Relaxed structures: R-3m Y2C(0001) on P4/nmm BiOF(001)

6 cells of Y2C(0001) on 5 of BiOF(001), with [1-210] along [100]; the film is strained by +3.3% and −0.6% in the plane and −0.6% along its normal. The learned potential PET-MAD placed the film on the substrate, for up to three pairs of terminations. DFT then relaxed up to 6 Å on each side of the interface, with the rest of the substrate held and the rest of the film rigid, and the same atoms of each slab alone.

The interface (30 Bi, 12 C, 30 F, 30 O and 24 Y atoms), relaxed in r2SCAN+rVV10:
126
Lattice="3.7289 0 0 0 18.6445 0 0 0 43.2" pbc="T T F"
F 2.001 0.173 7.215
F 2.001 3.902 7.215
F 2.001 7.631 7.215
F 2.001 11.36 7.215
F 2.001 15.089 7.215
Bi 3.627 1.746 8.039
Bi 3.627 5.475 8.039
Bi 3.627 9.204 8.039
Bi 3.627 12.933 8.039
Bi 3.627 16.662 8.039
O 1.844 1.847 9.347
O 3.713 3.707 9.346
O 1.844 5.576 9.347
O 3.713 7.436 9.346
O 1.844 9.305 9.347
O 3.713 11.164 9.346
O 1.844 13.034 9.347
O 3.713 14.893 9.346
O 1.844 16.763 9.347
O 3.713 18.622 9.346
Bi 1.819 3.669 10.635
Bi 1.819 7.398 10.635
Bi 1.819 11.127 10.635
Bi 1.819 14.856 10.635
Bi 1.819 18.584 10.635
F 0.049 1.938 11.508
F 0.049 5.666 11.508
F 0.049 9.395 11.508
F 0.049 13.124 11.508
F 0.049 16.853 11.508
F 1.864 0 13.388
F 1.864 3.729 13.388
F 1.864 7.458 13.388
F 1.864 11.187 13.388
F 1.864 14.916 13.388
Bi 0 1.864 14.238
Bi 0 5.593 14.238
Bi 0 9.322 14.238
Bi 0 13.051 14.238
Bi 0 16.78 14.238
O 0 0 15.535
O 1.864 1.864 15.535
O 0 3.729 15.535
O 1.864 5.593 15.535
O 0 7.458 15.535
O 1.864 9.322 15.535
O 0 11.187 15.535
O 1.864 13.051 15.535
O 0 14.916 15.535
O 1.864 16.78 15.535
Bi 1.864 0 16.833
Bi 1.864 3.729 16.833
Bi 1.864 7.458 16.833
Bi 1.864 11.187 16.833
Bi 1.864 14.916 16.833
F 0 1.864 17.683
F 0 5.593 17.683
F 0 9.322 17.683
F 0 13.051 17.683
F 0 16.78 17.683
F 1.834 14.754 19.403
F 1.895 6.96 19.474
F 1.846 0.61 19.58
F 1.791 10.771 19.621
F 1.849 3.88 19.714
Bi 0.012 5.65 20.36
Bi 3.707 1.863 20.515
Bi 3.687 9.451 20.484
Bi 3.682 13.275 20.484
Bi 3.702 16.69 20.463
O 0.052 7.49 21.464
O 3.695 14.974 21.56
O 1.836 16.942 21.591
O 1.818 12.929 21.714
O 3.704 0.108 21.831
O 1.843 1.987 21.939
O 3.709 3.804 22.011
O 1.844 5.639 21.969
O 1.808 9.373 21.952
O 3.683 11.122 22.001
Bi 1.82 11.362 23.024
Bi 1.842 18.405 23.045
Bi 1.848 3.78 23.065
Bi 1.601 7.5 23.14
Bi 3.695 15.942 24.6
F 1.822 0.707 26.044
F 3.687 3.674 26.024
F 3.69 9.86 26.024
F 1.817 6.713 26.075
F 1.823 12.785 26.093
Y 1.822 14.983 27.131
Y 3.683 18.22 27.099
Y 1.819 2.682 27.218
Y 3.683 5.767 27.207
Y 1.822 8.859 27.203
Y 3.687 11.942 27.196
C 3.685 7.798 28.548
C 3.687 13.98 28.532
C 1.823 17.137 28.511
C 3.685 1.615 28.555
C 1.82 4.713 28.574
C 1.822 10.864 28.585
Y 1.82 0.544 29.847
Y 3.686 16.117 29.784
Y 3.684 3.675 29.898
Y 1.82 6.793 29.895
Y 3.686 9.888 29.896
Y 1.822 12.993 29.886
Y 3.68 1.5 33.21
Y 1.816 4.608 33.21
Y 3.68 7.715 33.21
Y 1.816 10.822 33.21
Y 3.68 13.93 33.21
Y 1.816 17.037 33.21
C 1.811 0.463 34.592
C 3.676 3.571 34.592
C 1.811 6.678 34.592
C 3.676 9.785 34.592
C 1.811 12.893 34.592
C 3.676 16 34.592
Y 1.814 2.539 35.861
Y 3.678 5.646 35.861
Y 1.814 8.754 35.861
Y 3.678 11.861 35.861
Y 1.814 14.969 35.861
Y 3.678 18.076 35.861

The strained slab of R-3m Y2C(0001) alone (12 C and 24 Y atoms), relaxed in r2SCAN+rVV10:
36
Lattice="3.7289 0 0 0 18.6445 0 0 0 22.4" pbc="T T F"
Y 1.662 2.234 6.946
Y 3.526 5.342 6.945
Y 1.662 8.449 6.945
Y 3.526 11.557 6.945
Y 1.662 14.664 6.945
Y 3.526 17.771 6.946
C 3.526 1.214 8.123
C 1.662 4.322 8.123
C 3.526 7.429 8.123
C 1.662 10.536 8.123
C 3.526 13.644 8.123
C 1.662 16.751 8.123
Y 1.662 0.165 9.583
Y 3.526 3.273 9.583
Y 1.662 6.38 9.583
Y 3.526 9.487 9.582
Y 1.662 12.595 9.582
Y 3.526 15.702 9.583
Y 3.515 1.139 12.879
Y 1.651 4.247 12.879
Y 3.515 7.354 12.879
Y 1.651 10.462 12.879
Y 3.515 13.569 12.879
Y 1.651 16.677 12.879
C 1.647 0.102 14.26
C 3.511 3.21 14.26
C 1.647 6.317 14.26
C 3.511 9.425 14.26
C 1.647 12.532 14.26
C 3.511 15.639 14.26
Y 1.649 2.178 15.53
Y 3.513 5.286 15.53
Y 1.649 8.393 15.53
Y 3.513 11.501 15.53
Y 1.649 14.608 15.53
Y 3.513 17.715 15.53
